Relaxed structures from a DFT study of Ti(N(CH3)2)(NH3) adsorbed on N/Ti-terminated TiN(100)

They can include metastable forms and reference structures, such as a clean host or a free molecule. Learned potentials proposed many of the starting structures, and made any amorphous part.

A slab (C2H9N50Ti49), relaxed in rev-vdW-DF2 with the first 48 atoms held:
110
Lattice="10.7848 0 0 -4.148 9.9552 0 0 0 25" pbc="T T F"
N 0.01 0 6
Ti 2.084 0.415 6
N 4.158 0.83 6
Ti 6.232 1.244 6
N 8.306 1.659 6
Ti -0.405 2.074 6
N 1.669 2.489 6
Ti 3.743 2.904 6
N 5.817 3.318 6
Ti 7.891 3.733 6
N -0.82 4.148 6
Ti 1.254 4.563 6
N 3.328 4.978 6
Ti 5.402 5.392 6
N 7.476 5.807 6
Ti -1.234 6.222 6
N 0.84 6.637 6
Ti 2.914 7.052 6
N 4.988 7.466 6
Ti 7.062 7.881 6
N -1.649 8.296 6
Ti 0.425 8.711 6
N 2.499 9.126 6
Ti 4.573 9.54 6
Ti 0.01 0 8.115
N 2.084 0.415 8.115
Ti 4.158 0.83 8.115
N 6.232 1.244 8.115
Ti 8.306 1.659 8.115
N -0.405 2.074 8.115
Ti 1.669 2.489 8.115
N 3.743 2.904 8.115
Ti 5.817 3.318 8.115
N 7.891 3.733 8.115
Ti -0.82 4.148 8.115
N 1.254 4.563 8.115
Ti 3.328 4.978 8.115
N 5.402 5.392 8.115
Ti 7.476 5.807 8.115
N -1.234 6.222 8.115
Ti 0.84 6.637 8.115
N 2.914 7.052 8.115
Ti 4.988 7.466 8.115
N 7.062 7.881 8.115
Ti -1.649 8.296 8.115
N 0.425 8.711 8.115
Ti 2.499 9.126 8.115
N 4.573 9.54 8.115
N 0.006 0.006 10.237
Ti 2.085 0.412 10.214
N 4.158 0.829 10.242
Ti 6.229 1.244 10.211
N 8.305 1.661 10.238
Ti -0.408 2.103 10.229
N 1.668 2.493 10.238
Ti 3.739 2.903 10.209
N 5.82 3.32 10.239
Ti 7.912 3.753 10.23
N -0.818 4.149 10.245
Ti 1.228 4.574 10.237
N 3.328 4.976 10.238
Ti 5.414 5.399 10.216
N 0.841 6.636 10.242
Ti 2.906 7.052 10.216
N 4.987 7.468 10.238
Ti 7.069 7.868 10.217
N -1.652 8.291 10.242
Ti 0.421 8.695 10.237
N 2.498 9.127 10.243
Ti 4.571 9.537 10.211
N 7.481 5.81 10.26
Ti -1.226 6.211 10.325
Ti 10.774 0.011 12.225
Ti 4.167 0.841 12.233
Ti 8.29 1.65 12.227
Ti 1.685 2.486 12.228
Ti 5.815 3.307 12.226
Ti 3.352 4.965 12.225
Ti 4.984 7.482 12.231
Ti -1.693 8.373 12.246
Ti 2.506 9.143 12.237
Ti -0.815 4.073 12.35
Ti 7.404 5.812 12.294
Ti 0.937 6.646 12.298
N 2.08 0.422 12.394
N 6.231 1.248 12.39
N -0.404 2.055 12.388
N 3.747 2.904 12.386
N 7.874 3.721 12.362
N 1.287 4.55 12.352
N 5.402 5.395 12.395
N -1.222 6.23 12.405
N 2.932 7.056 12.396
N 7.042 7.9 12.369
N 0.429 8.73 12.419
N 4.568 9.545 12.384
Ti -0.977 6.205 14.286
N -0.811 4.205 14.649
H -0.098 8.594 14.805
H 7.917 3.767 14.889
H 1.282 4.445 14.89
H 0.705 2.756 15.028
H 9.005 2.353 15.056
C 8.892 3.439 15.271
C 0.462 3.816 15.265
N -0.63 8.029 15.492
H -1.48 8.553 15.74
H -0.05 7.934 16.336
H 8.902 3.551 16.374
H 0.42 3.897 16.37

A slab (C2H9N50Ti49, net moment 0.5 μB), relaxed in rev-vdW-DF2 with the first 48 atoms held:
110
Lattice="10.7848 0 0 -4.148 9.9552 0 0 0 25" pbc="T T F"
N 0.01 0 6
Ti 2.084 0.415 6
N 4.158 0.83 6
Ti 6.232 1.244 6
N 8.306 1.659 6
Ti -0.405 2.074 6
N 1.669 2.489 6
Ti 3.743 2.904 6
N 5.817 3.318 6
Ti 7.891 3.733 6
N -0.82 4.148 6
Ti 1.254 4.563 6
N 3.328 4.978 6
Ti 5.402 5.392 6
N 7.476 5.807 6
Ti -1.234 6.222 6
N 0.84 6.637 6
Ti 2.914 7.052 6
N 4.988 7.466 6
Ti 7.062 7.881 6
N -1.649 8.296 6
Ti 0.425 8.711 6
N 2.499 9.126 6
Ti 4.573 9.54 6
Ti 0.01 0 8.115
N 2.084 0.415 8.115
Ti 4.158 0.83 8.115
N 6.232 1.244 8.115
Ti 8.306 1.659 8.115
N -0.405 2.074 8.115
Ti 1.669 2.489 8.115
N 3.743 2.904 8.115
Ti 5.817 3.318 8.115
N 7.891 3.733 8.115
Ti -0.82 4.148 8.115
N 1.254 4.563 8.115
Ti 3.328 4.978 8.115
N 5.402 5.392 8.115
Ti 7.476 5.807 8.115
N -1.234 6.222 8.115
Ti 0.84 6.637 8.115
N 2.914 7.052 8.115
Ti 4.988 7.466 8.115
N 7.062 7.881 8.115
Ti -1.649 8.296 8.115
N 0.425 8.711 8.115
Ti 2.499 9.126 8.115
N 4.573 9.54 8.115
N 0.009 0 10.238
Ti 2.059 0.418 10.242
N 4.16 0.83 10.245
Ti 6.258 1.254 10.231
N 8.307 1.658 10.246
N 1.665 2.488 10.245
Ti 3.742 2.904 10.214
N 5.822 3.317 10.239
Ti 7.909 3.707 10.235
Ti 1.251 4.56 10.216
N 3.332 4.979 10.235
Ti 5.406 5.385 10.208
N 7.478 5.802 10.24
Ti -1.232 6.219 10.218
N 0.841 6.641 10.237
Ti 2.913 7.05 10.209
N 4.987 7.466 10.237
Ti 7.065 7.893 10.216
N -1.648 8.297 10.243
Ti 0.417 8.712 10.211
N 2.499 9.125 10.238
Ti 4.587 9.567 10.234
Ti -0.415 2.061 10.324
N -0.818 4.146 10.26
Ti 4.171 0.821 12.233
Ti 5.805 3.332 12.229
Ti 3.336 4.996 12.227
Ti 7.467 5.806 12.226
Ti 0.856 6.647 12.23
Ti 4.975 7.443 12.224
Ti -1.632 8.286 12.238
Ti 2.498 9.108 12.227
Ti 1.746 2.537 12.256
Ti -0.81 4.226 12.288
Ti 6.652 9.853 12.295
N 2.101 0.411 12.419
N 6.212 1.239 12.392
Ti 8.232 1.653 12.353
N -0.397 2.063 12.405
N 3.749 2.912 12.396
N 7.885 3.748 12.362
N 1.271 4.586 12.367
N 5.406 5.391 12.385
N -1.229 6.226 12.396
N 2.917 7.053 12.387
N 7.064 7.859 12.396
N 0.427 8.71 12.385
N 4.556 9.506 12.353
Ti -0.402 1.779 14.285
N 8.38 1.664 14.655
H 1.948 0.835 14.795
H 7.915 3.714 14.882
H 4.518 9.533 14.917
H 6.965 0.113 15.038
H 6.516 2.609 15.067
C 8.015 0.387 15.28
C 7.603 2.737 15.274
N 1.373 1.299 15.521
H 1.901 2.109 15.871
H 1.248 0.632 16.293
H 8.088 0.441 16.386
H 7.723 2.737 16.376

A slab (C2H9N50Ti49), relaxed in rev-vdW-DF2 with the first 48 atoms held:
110
Lattice="10.7848 0 0 -4.148 9.9552 0 0 0 25" pbc="T T F"
N 0.01 0 6
Ti 2.084 0.415 6
N 4.158 0.83 6
Ti 6.232 1.244 6
N 8.306 1.659 6
Ti -0.405 2.074 6
N 1.669 2.489 6
Ti 3.743 2.904 6
N 5.817 3.318 6
Ti 7.891 3.733 6
N -0.82 4.148 6
Ti 1.254 4.563 6
N 3.328 4.978 6
Ti 5.402 5.392 6
N 7.476 5.807 6
Ti -1.234 6.222 6
N 0.84 6.637 6
Ti 2.914 7.052 6
N 4.988 7.466 6
Ti 7.062 7.881 6
N -1.649 8.296 6
Ti 0.425 8.711 6
N 2.499 9.126 6
Ti 4.573 9.54 6
Ti 0.01 0 8.115
N 2.084 0.415 8.115
Ti 4.158 0.83 8.115
N 6.232 1.244 8.115
Ti 8.306 1.659 8.115
N -0.405 2.074 8.115
Ti 1.669 2.489 8.115
N 3.743 2.904 8.115
Ti 5.817 3.318 8.115
N 7.891 3.733 8.115
Ti -0.82 4.148 8.115
N 1.254 4.563 8.115
Ti 3.328 4.978 8.115
N 5.402 5.392 8.115
Ti 7.476 5.807 8.115
N -1.234 6.222 8.115
Ti 0.84 6.637 8.115
N 2.914 7.052 8.115
Ti 4.988 7.466 8.115
N 7.062 7.881 8.115
Ti -1.649 8.296 8.115
N 0.425 8.711 8.115
Ti 2.499 9.126 8.115
N 4.573 9.54 8.115
N 0.013 0.002 10.237
Ti 2.087 0.408 10.212
N 4.157 0.832 10.244
Ti 6.233 1.244 10.214
N 8.306 1.663 10.235
Ti -0.407 2.072 10.209
N 1.669 2.49 10.238
Ti 3.742 2.932 10.229
N 5.815 3.322 10.238
Ti 7.883 3.734 10.208
N -0.82 4.148 10.237
Ti 1.273 4.586 10.233
N 3.327 4.978 10.246
Ti 5.372 5.4 10.235
N 7.472 5.807 10.24
Ti -1.224 6.23 10.216
N 0.84 6.636 10.241
Ti 7.058 7.883 10.219
N -1.649 8.297 10.243
Ti 0.435 8.688 10.24
N 2.499 9.121 10.242
Ti 4.573 9.536 10.217
Ti 2.907 7.037 10.327
N 4.985 7.467 10.261
Ti 0.013 0.019 12.231
Ti 4.144 0.839 12.232
Ti 8.32 1.673 12.226
Ti 1.653 2.482 12.227
Ti 5.834 3.312 12.229
Ti -0.836 4.128 12.223
Ti 7.48 5.798 12.227
Ti -1.663 8.307 12.238
Ti 2.51 9.214 12.246
Ti 0.749 6.604 12.299
Ti 5.054 7.505 12.294
N 2.082 0.417 12.385
N 6.237 1.253 12.396
N -0.405 2.078 12.387
N 3.746 2.882 12.389
N 7.889 3.736 12.385
N 1.23 4.535 12.351
Ti 3.35 4.907 12.352
N 5.42 5.391 12.362
N -1.254 6.216 12.396
N 2.902 7.056 12.406
N 7.063 7.888 12.396
N 0.415 8.727 12.417
N 4.586 9.565 12.37
Ti 2.684 6.94 14.287
N 3.296 5.027 14.65
H 0.934 8.79 14.782
H 1.267 4.457 14.892
H 5.366 5.399 14.887
H 2.441 3.112 15.03
H 4.891 3.679 15.061
C 2.265 4.185 15.267
C 4.587 4.729 15.272
N 1.643 8.492 15.476
H 2.214 9.313 15.716
H 1.145 8.187 16.322
H 2.274 4.276 16.372
H 4.536 4.833 16.375

A slab (C2H9N50Ti49, net moment 0.5 μB), relaxed in rev-vdW-DF2 with the first 48 atoms held:
110
Lattice="10.7848 0 0 -4.148 9.9552 0 0 0 25" pbc="T T F"
N 0.01 0 6
Ti 2.084 0.415 6
N 4.158 0.83 6
Ti 6.232 1.244 6
N 8.306 1.659 6
Ti -0.405 2.074 6
N 1.669 2.489 6
Ti 3.743 2.904 6
N 5.817 3.318 6
Ti 7.891 3.733 6
N -0.82 4.148 6
Ti 1.254 4.563 6
N 3.328 4.978 6
Ti 5.402 5.392 6
N 7.476 5.807 6
Ti -1.234 6.222 6
N 0.84 6.637 6
Ti 2.914 7.052 6
N 4.988 7.466 6
Ti 7.062 7.881 6
N -1.649 8.296 6
Ti 0.425 8.711 6
N 2.499 9.126 6
Ti 4.573 9.54 6
Ti 0.01 0 8.115
N 2.084 0.415 8.115
Ti 4.158 0.83 8.115
N 6.232 1.244 8.115
Ti 8.306 1.659 8.115
N -0.405 2.074 8.115
Ti 1.669 2.489 8.115
N 3.743 2.904 8.115
Ti 5.817 3.318 8.115
N 7.891 3.733 8.115
Ti -0.82 4.148 8.115
N 1.254 4.563 8.115
Ti 3.328 4.978 8.115
N 5.402 5.392 8.115
Ti 7.476 5.807 8.115
N -1.234 6.222 8.115
Ti 0.84 6.637 8.115
N 2.914 7.052 8.115
Ti 4.988 7.466 8.115
N 7.062 7.881 8.115
Ti -1.649 8.296 8.115
N 0.425 8.711 8.115
Ti 2.499 9.126 8.115
N 4.573 9.54 8.115
N 0.011 -0.001 10.247
Ti 2.065 0.392 10.234
N 4.158 0.83 10.237
Ti 6.241 1.244 10.209
N 8.309 1.656 10.239
Ti -0.403 2.046 10.231
N 1.669 2.488 10.238
Ti 3.745 2.905 10.209
N 5.817 3.315 10.235
Ti 7.89 3.735 10.214
N -0.819 4.146 10.245
Ti 1.25 4.569 10.211
N 3.325 4.975 10.237
Ti 5.404 5.396 10.216
N 7.476 5.811 10.245
Ti -1.248 6.244 10.242
N 0.839 6.636 10.243
Ti 2.917 7.05 10.218
N -1.649 8.297 10.237
Ti 0.415 8.703 10.216
N 2.504 9.126 10.24
Ti 4.603 9.534 10.234
N 4.99 7.466 10.26
Ti 7.07 7.895 10.323
Ti 4.175 0.851 12.224
Ti 8.289 1.666 12.23
Ti 1.684 2.496 12.228
Ti 5.803 3.304 12.227
Ti -0.807 4.14 12.233
Ti 3.326 4.959 12.229
Ti 0.856 6.625 12.237
Ti 2.496 9.135 12.226
Ti 7.46 5.718 12.258
Ti 4.919 7.428 12.287
Ti -1.551 8.33 12.294
Ti -0.013 0.069 12.353
N 2.109 0.443 12.353
N 6.235 1.241 12.385
N -0.408 2.095 12.392
N 3.743 2.9 12.387
N 7.886 3.724 12.396
N 1.256 4.561 12.385
N 5.387 5.368 12.367
N -1.224 6.208 12.419
N 2.912 7.045 12.396
N 7.075 7.878 12.405
N 0.447 8.717 12.396
N 4.557 9.54 12.362
Ti 7.343 7.99 14.284
N 6.666 9.88 14.656
H -1.664 6.188 14.811
H 2.061 0.479 14.912
H 4.599 9.504 14.887
H 0.901 1.835 15.039
H 9.213 1.27 15.068
C 9.523 0.22 15.276
C 1.062 0.76 15.279
N -2.301 6.561 15.538
H 7.943 5.772 15.916
H -1.72 6.95 16.29
H 9.572 0.112 16.378
H 1.044 0.671 16.385
